Relaxed structures from a DFT study of interstitial H near the interface of SiO2 on the polar faces of GaN

They can include metastable forms and reference structures, such as a clean host or a free molecule. Learned potentials proposed many of the starting structures, and made any amorphous part.

A periodic cell (Ga79H7N75O73Si33, charge +1), relaxed in r2SCAN:
267
Lattice="11.4786 0 0 -0.4415 11.4701 0 0.483 -0.349 25.1699" pbc="T T T"
N 2.292 8.849 0.419
N 8.451 7.208 0.493
N 4.582 11.117 0.589
N 9.371 4.186 0.686
N 6.241 4.884 0.732
N 3.213 5.734 0.702
N 0.109 6.482 0.706
N 5.402 8.014 0.671
N 1.88 0.466 0.829
N 0.999 3.471 0.836
N 10.701 9.568 0.809
N 7.71 10.354 0.822
N 10.303 1.19 0.893
N 7.187 1.927 0.883
N 4.101 2.725 0.956
Ga 10.245 7.739 1.242
Ga 4.062 9.349 1.204
Ga 3.709 0.886 1.343
Ga 8.006 5.437 1.256
Ga 1.871 7.063 1.255
Ga 7.188 8.55 1.314
Ga 1.019 10.093 1.304
Ga 6.748 0.114 1.372
Ga 8.966 2.434 1.425
Ga 2.752 3.997 1.426
Ga 11.112 4.74 1.352
Ga 4.988 6.205 1.359
Ga 0.553 1.706 1.488
Ga 5.871 3.188 1.513
Ga 9.443 10.89 1.479
N 8.047 5.495 3.245
N 1.886 7.045 3.237
N 10.239 7.775 3.231
N 4.08 9.316 3.205
N 6.741 0.119 3.332
N 3.667 0.889 3.321
N 11.134 4.723 3.309
N 4.975 6.255 3.3
N 7.178 8.535 3.266
N 1.01 10.069 3.266
N 0.571 1.676 3.408
N 8.939 2.437 3.377
N 5.857 3.19 3.427
N 2.754 3.977 3.359
N 9.405 10.844 3.403
Ga 3.204 5.77 3.935
Ga 0.107 6.522 3.892
Ga 8.495 7.26 3.924
Ga 5.402 8.048 3.909
Ga 2.337 8.814 3.915
Ga 10.73 9.538 3.932
Ga 4.533 11.077 3.946
Ga 1.899 0.375 3.951
Ga 10.275 1.168 4.01
Ga 7.179 1.899 3.997
Ga 4.072 2.679 3.989
Ga 0.987 3.473 3.985
Ga 9.363 4.239 3.952
Ga 6.304 4.996 3.969
Ga 7.623 10.313 3.958
N 1.883 0.374 5.907
N 7.162 1.908 5.936
N 4.066 2.687 5.943
N 0.984 3.457 5.919
N 9.358 4.239 5.905
N 6.293 4.996 5.92
N 3.218 5.757 5.884
N 0.114 6.516 5.868
N 8.493 7.27 5.891
N 5.415 8.042 5.886
N 2.339 8.82 5.881
N 10.734 9.549 5.889
N 7.623 10.314 5.917
N 4.535 11.082 5.913
N 10.273 1.156 5.958
Ga 3.641 0.885 6.538
Ga 0.581 1.665 6.548
Ga 8.928 2.446 6.524
Ga 5.848 3.21 6.544
Ga 2.739 3.989 6.54
Ga 11.135 4.726 6.519
Ga 1.894 7.03 6.49
Ga 10.257 7.783 6.526
Ga 9.402 10.812 6.531
Ga 6.745 0.121 6.554
Ga 8.042 5.503 6.58
Ga 4.972 6.265 6.559
Ga 7.177 8.538 6.559
Ga 4.101 9.302 6.556
Ga 1.003 10.072 6.554
N 1.917 7.031 8.424
N 6.756 0.125 8.516
N 3.633 0.888 8.497
N 0.592 1.656 8.51
N 8.912 2.443 8.456
N 5.835 3.217 8.499
N 2.708 4 8.486
N 11.128 4.705 8.469
N 4.978 6.26 8.531
N 10.248 7.784 8.489
N 7.188 8.542 8.534
N 4.117 9.3 8.539
N 1.004 10.077 8.536
N 9.421 10.8 8.486
N 8.022 5.498 8.552
Ga 10.254 1.161 9.004
Ga 4.037 2.717 9.042
Ga 0.148 6.509 8.99
Ga 7.158 1.935 9.117
Ga 9.36 4.208 9.12
Ga 2.322 8.782 9.123
Ga 4.538 11.117 9.105
Ga 1.892 0.382 9.197
Ga 0.965 3.447 9.163
Ga 6.257 4.975 9.227
Ga 3.203 5.76 9.165
Ga 8.498 7.268 9.197
Ga 5.45 8.013 9.194
Ga 10.734 9.534 9.186
Ga 7.663 10.327 9.157
N 10.218 1.171 10.887
N 3.973 2.746 10.934
N 0.211 6.51 10.863
N 7.121 1.942 11.072
N 9.343 4.194 11.065
N 3.215 5.752 11.097
N 2.359 8.784 11.076
N 7.728 10.354 11.112
N 4.527 11.135 11.099
N 0.892 3.416 11.192
N 8.495 7.249 11.197
N 5.475 8.037 11.23
N 10.778 9.478 11.236
N 1.911 0.39 11.261
N 6.209 4.947 11.258
Ga 4.113 9.325 11.459
Ga 11.096 4.823 11.584
Ga 10.338 7.594 11.643
Ga 6.788 0.147 11.688
Ga 3.724 1.023 11.683
Ga 0.425 1.564 11.677
Ga 8.914 2.404 11.665
Ga 5.712 3.106 11.683
Ga 9.527 10.896 11.669
Ga 2.703 3.985 11.776
Ga 8.011 5.425 11.787
Ga 1.882 6.989 11.774
Ga 4.901 6.257 11.944
Ga 7.26 8.612 11.887
Ga 1.083 10.022 11.892
O 10.641 5.986 13.064
O 10.955 0.316 13.184
O 4.888 2.039 13.185
H 2.694 3.925 13.306
H 1.685 6.937 13.288
O 6.663 -0.116 13.446
O 8.971 2.027 13.448
O 8.19 5.214 13.595
O 1.472 9.771 13.642
O 7.395 8.96 13.684
O 4.787 6.359 13.794
Si 9.621 5.54 14.244
Si 9.841 0.937 14.253
Si 7.077 10.385 14.397
Si 4.941 2.396 14.767
O 8.498 11.147 14.77
O 6.007 3.651 14.9
O 3.17 8.103 14.93
Si 2.376 9.52 14.929
O 3.54 10.667 14.947
O 10.168 4.265 15.057
Si 3.9 6.683 15.095
O 9.579 6.823 15.24
O 3.504 2.918 15.305
O 2.777 5.505 15.32
O 10.622 1.682 15.47
O 6.099 10.257 15.706
O 5.417 1.219 15.755
O 0.997 3.521 15.896
Si 2.515 4.035 15.931
Si 10.896 3.187 16.003
Si 4.731 11.085 15.97
Si 6.849 4.303 16.089
O 7.324 5.845 16.081
O 1.516 9.589 16.284
Si 8.523 6.957 16.431
O 4.757 6.76 16.546
O 7.884 3.271 16.722
O 8.167 8.518 16.665
O 10.474 9.885 16.845
H 4.83 3.884 17.349
O 5.639 4.447 17.352
O 10.321 3.299 17.532
O 2.965 4.124 17.487
Si 0.474 9.612 17.489
Si 9.002 9.661 17.488
O 4.215 10.802 17.475
O 8.083 10.979 17.692
O 9.136 6.446 17.839
Si 5.266 6.063 17.907
Si 8.795 3.172 18.091
O 0.502 8.181 18.277
O 0.895 10.813 18.509
O 6.634 6.462 18.664
O 8.507 1.808 18.872
Si 2.784 4.872 18.922
Si 4.837 -0.179 19.01
Si 7.972 0.287 19.021
O 1.477 5.801 19.048
O 4.118 5.823 18.998
O 9.352 9.184 19.001
O 8.31 4.365 19.086
Si 8.175 5.98 19.059
O 6.382 0.255 19.155
O 3.974 1.187 19.232
Si 0.991 7.285 19.537
O 2.848 3.645 19.937
O 3.964 10.056 19.986
Si 1.165 -0.157 20.052
O 2.286 7.994 20.188
O 1.653 1.367 20.31
Si 3.115 2.085 20.29
O 8.623 6.633 20.443
Si 9.422 10.092 20.355
O 8.109 11.031 20.354
O 10.649 11.137 20.432
O 11.253 7.067 20.605
Si 2.833 9.339 20.922
O 1.598 10.377 21.028
Si 9.813 7.348 21.297
O 9.557 8.938 21.461
O 3.989 2.204 21.633
O 5.327 0.029 22.322
O 3.228 8.894 22.432
Si 4.836 1.477 22.794
O 9.674 6.74 22.809
O 5.72 8.952 23.384
O 6.059 2.233 23.549
O 4.916 4.459 23.488
O 11.062 4.581 23.523
O 2.325 5.041 23.534
O 1.109 7.644 23.49
O 9.771 2.225 23.598
O 8.364 4.417 23.613
O 6.973 6.56 23.631
O 1.109 1.177 23.705
O 7.78 -0.257 23.776
O 4.275 6.9 23.782
O 8.326 8.63 23.791
Si 2.285 8.69 23.765
O 1.668 10.202 23.843
Ga 5.592 10.692 23.768
O 9.904 10.65 23.8
O 3.682 1.064 23.923
Ga 0.76 5.89 23.921
Si 8.529 7.044 23.924
Si 9.789 3.763 24.032
Ga 6.604 4.002 23.956
Ga 10.846 0.89 24.092
Si 3.773 5.374 24.076
Si 5.732 7.553 24.07
Si 2.309 0.282 24.24
Si 8.439 10.163 24.222
H 7.641 1.547 25.026
H 1.492 3.069 24.982
H 11.126 9.337 24.962
H 4.657 2.4 25.11

A periodic cell (Ga79H7N75O73Si33, charge -1), relaxed in r2SCAN:
267
Lattice="11.4786 0 0 -0.4415 11.4701 0 0.483 -0.349 25.1699" pbc="T T T"
N 8.429 7.243 0.493
N 2.282 8.836 0.451
N 9.389 4.208 0.69
N 6.248 4.905 0.742
N 3.233 5.74 0.704
N 0.116 6.478 0.717
N 5.39 8.033 0.693
N 4.58 11.114 0.73
N 4.086 2.694 0.843
N 1.004 3.461 0.834
N 10.675 9.557 0.834
N 1.862 0.421 0.859
N 10.32 1.197 0.884
N 7.194 1.953 0.895
N 7.709 10.374 0.861
Ga 8.012 5.456 1.244
Ga 10.231 7.732 1.237
Ga 4.059 9.37 1.232
Ga 3.692 0.861 1.315
Ga 1.882 7.059 1.264
Ga 7.172 8.581 1.324
Ga 1.002 10.068 1.327
Ga 6.735 0.131 1.357
Ga 8.976 2.442 1.404
Ga 2.773 3.984 1.377
Ga 11.128 4.736 1.362
Ga 4.999 6.229 1.358
Ga 0.573 1.684 1.476
Ga 5.845 3.186 1.466
Ga 9.435 10.901 1.474
N 8.052 5.503 3.246
N 10.237 7.773 3.239
N 4.073 9.311 3.249
N 3.654 0.906 3.333
N 2.764 3.975 3.328
N 11.142 4.724 3.319
N 4.978 6.263 3.308
N 1.888 7.043 3.251
N 7.175 8.544 3.284
N 1.005 10.061 3.296
N 6.747 0.134 3.354
N 0.572 1.679 3.41
N 8.944 2.446 3.371
N 5.844 3.196 3.398
N 9.408 10.852 3.41
Ga 9.365 4.243 3.945
Ga 3.209 5.765 3.925
Ga 0.109 6.525 3.893
Ga 8.491 7.267 3.926
Ga 5.4 8.055 3.922
Ga 2.336 8.812 3.935
Ga 10.723 9.542 3.938
Ga 4.531 11.092 3.929
Ga 1.9 0.377 3.952
Ga 10.277 1.177 4.006
Ga 7.176 1.91 3.98
Ga 4.07 2.679 3.983
Ga 1 3.471 3.973
Ga 6.303 4.995 3.951
Ga 7.622 10.33 3.959
N 1.88 0.378 5.919
N 7.162 1.922 5.932
N 4.067 2.696 5.945
N 0.991 3.462 5.915
N 9.361 4.245 5.906
N 6.294 5 5.912
N 3.218 5.758 5.883
N 0.115 6.521 5.875
N 8.492 7.276 5.899
N 5.415 8.048 5.903
N 2.336 8.824 5.903
N 10.731 9.554 5.901
N 7.624 10.323 5.927
N 4.532 11.091 5.918
N 10.274 1.164 5.964
Ga 6.742 0.132 6.549
Ga 3.64 0.892 6.54
Ga 8.926 2.452 6.523
Ga 5.847 3.217 6.542
Ga 2.742 3.992 6.545
Ga 11.139 4.729 6.515
Ga 1.897 7.032 6.496
Ga 10.257 7.788 6.529
Ga 9.401 10.82 6.536
Ga 0.583 1.671 6.551
Ga 8.041 5.508 6.577
Ga 4.973 6.268 6.558
Ga 7.177 8.548 6.563
Ga 4.101 9.313 6.562
Ga 1.001 10.078 6.566
N 1.92 7.038 8.43
N 6.754 0.135 8.519
N 3.632 0.897 8.503
N 0.595 1.664 8.517
N 8.909 2.449 8.459
N 5.833 3.224 8.498
N 2.708 4.006 8.492
N 11.131 4.709 8.467
N 4.979 6.266 8.532
N 10.251 7.792 8.491
N 7.186 8.553 8.538
N 4.117 9.31 8.549
N 9.422 10.806 8.495
N 8.021 5.505 8.552
N 1.004 10.086 8.552
Ga 10.257 1.169 9.007
Ga 0.149 6.515 8.991
Ga 7.153 1.943 9.123
Ga 4.039 2.723 9.057
Ga 9.361 4.215 9.118
Ga 2.324 8.789 9.135
Ga 4.536 11.128 9.117
Ga 1.897 0.391 9.216
Ga 0.966 3.455 9.174
Ga 6.254 4.979 9.233
Ga 3.205 5.766 9.173
Ga 8.499 7.279 9.195
Ga 5.449 8.02 9.201
Ga 10.735 9.539 9.201
Ga 7.661 10.338 9.163
N 10.221 1.18 10.889
N 3.976 2.756 10.945
N 0.214 6.517 10.86
N 7.114 1.952 11.078
N 9.345 4.202 11.062
N 3.216 5.761 11.1
N 2.36 8.794 11.09
N 7.728 10.363 11.119
N 4.525 11.147 11.109
N 0.891 3.426 11.204
N 8.497 7.267 11.182
N 5.473 8.044 11.233
N 1.918 0.401 11.285
N 6.205 4.952 11.254
N 10.781 9.483 11.25
Ga 4.116 9.336 11.475
Ga 11.095 4.837 11.595
Ga 6.788 0.156 11.703
Ga 3.736 1.044 11.734
Ga 0.424 1.571 11.695
Ga 8.911 2.413 11.661
Ga 5.709 3.116 11.724
Ga 10.34 7.592 11.662
Ga 9.527 10.904 11.677
Ga 2.708 3.995 11.792
Ga 8.008 5.444 11.767
Ga 1.883 6.994 11.782
Ga 7.257 8.617 11.895
Ga 1.086 10.03 11.92
Ga 4.902 6.261 11.963
O 10.628 6.032 13.052
O 10.949 0.324 13.186
O 4.871 2.053 13.211
H 2.714 3.942 13.319
H 1.67 6.928 13.292
O 8.935 1.999 13.429
O 6.635 -0.146 13.45
O 8.18 5.294 13.559
O 7.371 8.946 13.694
O 1.465 9.771 13.67
O 4.786 6.345 13.795
Si 9.602 5.575 14.241
Si 9.816 0.932 14.252
Si 7.053 10.37 14.416
O 8.487 11.127 14.748
Si 4.954 2.436 14.814
O 6.059 3.645 14.869
O 3.178 8.083 14.891
Si 2.392 9.498 14.946
O 10.141 4.252 14.972
O 3.545 10.654 14.959
Si 3.929 6.669 15.129
O 3.507 2.929 15.341
O 9.621 6.833 15.262
O 2.808 5.494 15.365
O 10.58 1.683 15.464
O 0.98 3.506 15.708
O 6.088 10.263 15.733
O 5.422 1.213 15.752
Si 10.89 3.205 15.945
Si 2.492 4.024 15.969
O 7.367 5.859 16.021
Si 4.716 11.097 16.002
Si 6.777 4.33 16.156
O 1.56 9.552 16.316
Si 8.521 6.958 16.429
O 4.786 6.797 16.543
O 8.201 8.539 16.645
O 7.908 3.316 16.697
O 10.534 9.854 16.851
O 5.623 4.452 17.292
O 10.345 3.348 17.48
Si 0.523 9.597 17.529
Si 9.049 9.66 17.481
O 4.167 10.829 17.498
O 2.63 4.082 17.556
O 8.164 11.001 17.657
Si 5.27 5.94 17.86
O 9.12 6.481 17.855
Si 8.81 3.214 18.051
O 0.564 8.18 18.337
O 0.923 10.826 18.526
O 6.607 6.442 18.678
O 8.545 1.831 18.819
O 4.069 5.811 18.924
Si 4.863 -0.177 19.042
Si 8.012 0.314 18.969
Si 2.763 4.839 18.964
O 9.389 9.207 19.004
O 6.426 0.213 19.054
O 8.362 4.382 19.09
Si 8.143 5.991 19.06
O 1.47 5.784 19.224
O 4.033 1.182 19.345
Si 1.01 7.286 19.623
O 2.943 3.653 20.024
O 3.985 10.046 20.012
Si 1.195 -0.115 20.065
O 1.688 1.4 20.337
O 2.294 8.005 20.288
Si 9.439 10.131 20.349
O 8.139 11.081 20.318
Si 3.178 2.095 20.408
O 8.605 6.657 20.447
O 10.676 11.165 20.44
O 11.232 7.125 20.652
H 6.342 2.515 21.005
Si 2.84 9.375 20.962
O 1.609 10.414 21.049
Si 9.777 7.391 21.303
O 9.519 8.984 21.466
O 3.994 2.141 21.794
O 5.772 0.221 22.012
Si 5.61 1.812 22.085
O 3.205 9.008 22.502
O 9.636 6.811 22.828
O 1.178 7.535 23.438
O 6.232 2.326 23.523
O 4.987 4.543 23.468
O 11.087 4.595 23.492
O 5.585 9.109 23.522
O 9.855 2.251 23.61
O 8.419 4.499 23.64
O 2.371 4.969 23.569
O 6.926 6.657 23.624
O 1.257 1.107 23.728
Ga 5.275 10.919 23.685
O 4.24 6.95 23.791
Si 2.253 8.653 23.794
O 8.252 8.709 23.805
O 9.762 10.751 23.774
O 3.924 0.241 23.92
Ga 0.812 5.836 23.933
Si 8.486 7.125 23.926
O 1.386 10.033 23.94
O 7.572 -0.208 23.97
Si 9.822 3.791 24.033
Ga 6.66 4.077 23.958
Ga 10.944 0.898 24.073
Si 3.81 5.393 24.071
Si 5.683 7.661 24.083
Si 2.383 0.071 24.235
Si 8.311 10.251 24.247
H 7.632 1.544 25.037
H 4.665 2.326 24.989
H 1.499 3.047 24.98
H 11.14 9.335 24.987

A periodic cell (Ga79H7N75O73Si33, charge +1), relaxed in r2SCAN:
267
Lattice="11.4786 0 0 -0.4415 11.4701 0 0.483 -0.349 25.1699" pbc="T T T"
N 2.307 8.858 0.427
N 8.465 7.217 0.504
N 4.595 11.127 0.605
N 9.385 4.196 0.699
N 6.254 4.895 0.745
N 3.224 5.742 0.714
N 0.122 6.492 0.718
N 5.415 8.022 0.683
N 1.896 0.478 0.839
N 1.012 3.48 0.849
N 10.716 9.578 0.819
N 7.724 10.362 0.836
N 10.316 1.199 0.905
N 7.201 1.936 0.897
N 4.115 2.734 0.973
Ga 4.075 9.358 1.218
Ga 8.02 5.447 1.269
Ga 1.884 7.074 1.267
Ga 10.258 7.75 1.254
Ga 7.201 8.558 1.326
Ga 1.036 10.103 1.314
Ga 6.763 0.124 1.388
Ga 3.723 0.896 1.363
Ga 8.979 2.444 1.438
Ga 2.764 4.006 1.442
Ga 11.125 4.75 1.366
Ga 4.999 6.214 1.373
Ga 0.566 1.715 1.501
Ga 5.885 3.198 1.527
Ga 9.457 10.899 1.492
N 1.898 7.055 3.249
N 10.251 7.785 3.243
N 4.091 9.326 3.219
N 6.752 0.128 3.347
N 3.678 0.899 3.337
N 11.146 4.732 3.322
N 8.059 5.505 3.258
N 4.985 6.264 3.314
N 7.189 8.544 3.278
N 1.022 10.08 3.276
N 0.583 1.686 3.421
N 8.951 2.446 3.39
N 5.868 3.2 3.44
N 2.765 3.986 3.373
N 9.417 10.853 3.416
Ga 0.119 6.531 3.905
Ga 8.506 7.269 3.937
Ga 5.413 8.057 3.922
Ga 2.348 8.824 3.929
Ga 10.742 9.549 3.945
Ga 1.911 0.385 3.967
Ga 10.287 1.178 4.024
Ga 7.19 1.909 4.012
Ga 4.084 2.689 4.005
Ga 0.998 3.482 4
Ga 9.374 4.249 3.965
Ga 6.315 5.006 3.983
Ga 3.215 5.779 3.95
Ga 7.635 10.322 3.972
Ga 4.544 11.086 3.962
N 1.893 0.384 5.922
N 0.994 3.466 5.933
N 9.368 4.249 5.918
N 6.302 5.006 5.933
N 3.227 5.767 5.898
N 0.125 6.526 5.88
N 8.503 7.28 5.903
N 5.424 8.052 5.898
N 2.349 8.83 5.894
N 10.745 9.559 5.9
N 7.633 10.325 5.929
N 4.544 11.092 5.928
N 10.283 1.166 5.972
N 7.171 1.919 5.95
N 4.075 2.697 5.958
Ga 8.937 2.455 6.538
Ga 11.145 4.736 6.532
Ga 1.904 7.04 6.505
Ga 10.268 7.793 6.536
Ga 9.412 10.821 6.545
Ga 6.755 0.131 6.568
Ga 3.65 0.896 6.556
Ga 0.591 1.675 6.564
Ga 5.856 3.22 6.56
Ga 2.748 3.998 6.556
Ga 8.051 5.512 6.593
Ga 4.981 6.275 6.573
Ga 7.186 8.549 6.571
Ga 4.11 9.312 6.572
Ga 1.013 10.082 6.57
N 1.926 7.041 8.438
N 6.763 0.136 8.529
N 3.641 0.901 8.514
N 0.601 1.666 8.526
N 8.918 2.452 8.469
N 5.84 3.227 8.514
N 2.715 4.01 8.502
N 11.136 4.715 8.481
N 4.984 6.27 8.544
N 10.258 7.794 8.496
N 7.194 8.553 8.544
N 9.43 10.809 8.499
N 8.029 5.507 8.563
N 4.125 9.311 8.553
N 1.013 10.087 8.551
Ga 10.262 1.171 9.017
Ga 0.157 6.519 9.004
Ga 7.164 1.945 9.131
Ga 4.044 2.729 9.065
Ga 9.368 4.218 9.132
Ga 2.331 8.791 9.139
Ga 4.545 11.127 9.12
Ga 1.901 0.391 9.214
Ga 0.972 3.458 9.18
Ga 6.262 4.986 9.242
Ga 3.211 5.771 9.182
Ga 8.508 7.28 9.203
Ga 5.457 8.022 9.21
Ga 10.742 9.541 9.2
Ga 7.67 10.337 9.169
N 10.225 1.18 10.9
N 0.221 6.52 10.875
N 3.974 2.761 10.959
N 7.124 1.952 11.086
N 9.35 4.202 11.076
N 3.222 5.761 11.115
N 2.367 8.793 11.093
N 7.733 10.363 11.123
N 4.533 11.146 11.112
N 0.897 3.428 11.214
N 8.505 7.264 11.192
N 5.479 8.044 11.247
N 10.785 9.485 11.245
N 1.919 0.399 11.281
N 6.21 4.958 11.27
Ga 4.121 9.337 11.476
Ga 11.098 4.838 11.602
Ga 6.794 0.156 11.703
Ga 3.734 1.034 11.709
Ga 0.43 1.572 11.687
Ga 8.918 2.413 11.675
Ga 5.719 3.119 11.708
Ga 10.345 7.6 11.662
Ga 9.531 10.901 11.679
Ga 2.705 4 11.794
Ga 8.015 5.443 11.781
Ga 1.888 6.999 11.792
Ga 7.268 8.617 11.893
Ga 1.086 10.029 11.906
Ga 4.905 6.266 11.971
O 10.644 6.019 13.073
O 10.946 0.304 13.196
O 4.887 2.044 13.201
H 2.669 3.968 13.337
H 1.697 6.928 13.306
O 8.953 2.007 13.45
O 6.653 -0.134 13.456
O 8.186 5.282 13.578
O 7.399 8.95 13.691
O 1.459 9.757 13.656
O 4.741 6.351 13.82
Si 9.609 5.573 14.25
Si 9.826 0.923 14.259
Si 7.071 10.369 14.408
Si 4.994 2.407 14.784
O 8.487 11.137 14.786
O 6.062 3.638 14.878
Si 2.363 9.522 14.945
O 3.535 10.662 14.942
O 10.152 4.261 15.013
O 3.141 8.099 14.979
Si 3.933 6.712 15.161
O 3.523 2.894 15.331
O 9.614 6.829 15.275
O 10.612 1.678 15.467
O 2.806 5.523 15.477
O 6.086 10.234 15.711
O 5.427 1.206 15.759
O 0.977 3.526 15.816
Si 2.493 4.008 15.831
Si 10.862 3.193 15.975
Si 4.728 11.078 15.964
O 7.357 5.839 16.053
Si 6.784 4.308 16.166
O 1.501 9.638 16.296
Si 8.518 6.945 16.442
O 4.798 6.814 16.573
O 7.892 3.282 16.728
O 8.164 8.515 16.664
O 10.453 9.91 16.854
O 5.605 4.438 17.296
O 10.33 3.308 17.514
O 2.809 3.917 17.54
Si 0.451 9.64 17.493
Si 8.977 9.662 17.491
O 4.194 10.82 17.471
H 3.349 3.124 17.721
O 8.039 10.966 17.697
Si 5.304 5.941 17.858
O 9.121 6.457 17.864
Si 8.793 3.178 18.084
O 0.497 8.2 18.271
O 0.866 10.835 18.529
O 6.611 6.422 18.709
O 8.526 1.801 18.865
O 4.08 5.778 18.922
Si 4.81 -0.138 18.994
Si 7.948 0.299 19.019
Si 2.757 4.884 18.998
O 1.446 5.792 19.024
O 9.346 9.197 19.005
O 8.348 4.356 19.111
Si 8.155 5.968 19.074
O 6.351 0.296 19.163
O 3.941 1.254 19.176
Si 0.978 7.3 19.526
O 2.812 3.63 19.969
O 3.891 10.135 19.995
Si 1.128 -0.179 20.084
O 2.306 7.969 20.16
Si 3.116 2.068 20.333
O 1.676 1.321 20.389
Si 9.39 10.102 20.359
O 8.067 11.027 20.354
O 10.605 11.168 20.445
O 8.621 6.629 20.458
O 11.255 7.084 20.605
Si 2.804 9.328 20.914
O 1.508 10.289 21.037
Si 9.806 7.355 21.296
O 9.545 8.947 21.462
O 4.04 2.204 21.628
O 5.335 0.032 22.353
O 3.229 8.881 22.414
Si 4.865 1.487 22.818
O 9.687 6.755 22.817
O 5.721 8.959 23.398
O 4.924 4.459 23.504
O 11.077 4.592 23.534
O 2.336 5.055 23.54
O 1.119 7.659 23.505
O 6.087 2.244 23.563
O 9.786 2.235 23.611
O 8.38 4.432 23.628
O 6.984 6.565 23.644
O 1.121 1.181 23.714
O 7.795 -0.251 23.789
O 4.287 6.905 23.794
O 8.331 8.637 23.805
Si 2.305 8.698 23.767
O 1.717 10.22 23.843
Ga 5.609 10.695 23.792
O 9.919 10.655 23.813
O 3.689 1.105 23.931
Ga 0.77 5.904 23.935
Si 8.542 7.05 23.933
Si 9.804 3.774 24.045
Ga 6.619 4.019 23.97
Ga 10.857 0.897 24.105
Si 3.784 5.38 24.09
Si 5.744 7.56 24.084
Si 8.454 10.169 24.235
Si 2.329 0.299 24.253
H 7.653 1.558 25.04
H 1.504 3.08 24.995
H 11.139 9.346 24.972
H 4.665 2.41 25.128
